Relaxed structures from a DFT study of gaseous AlH3(OH2); name: aquatrihydridoaluminium

They can include metastable forms and fragments. An ion may have rearranged or come apart. Learned potentials proposed many of the starting structures.

The neutral form of AlH3(OH2) (1 Al, 5 H and 1 O atoms, singlet), relaxed in ωB97X-D3(BJ):
7
pbc="F F F"
Al -0.605 -0.345 0.554
H -0.935 -1.515 -0.485
H -1.754 0.698 0.9
H 0.521 -0.621 1.657
O 0.605 0.705 -0.704
H 0.669 0.286 -1.57
H 1.498 0.792 -0.351

The cation of AlH3(OH2) (1 Al, 5 H and 1 O atoms, charge +1, doublet), relaxed in ωB97X-D3(BJ):
7
pbc="F F F"
Al -0.044 -0.527 0.611
H -0.625 -1.947 0.412
H -0.207 0.698 1.733
H 1.276 0.151 1.373
O -0.115 0.372 -1.046
H -0.465 -0.024 -1.86
H 0.18 1.278 -1.224

The anion of AlH3(OH2) (1 Al, 5 H and 1 O atoms, charge -1, doublet), relaxed in ωB97X-D3(BJ):
7
pbc="F F F"
Al 0.233 -0.569 1.343
H 1.052 -0.995 -0.018
H -0.64 0.789 1.027
H -0.729 -1.781 1.856
O 0.009 1.04 -1.773
H 0.51 0.258 -1.496
H -0.434 1.259 -0.94
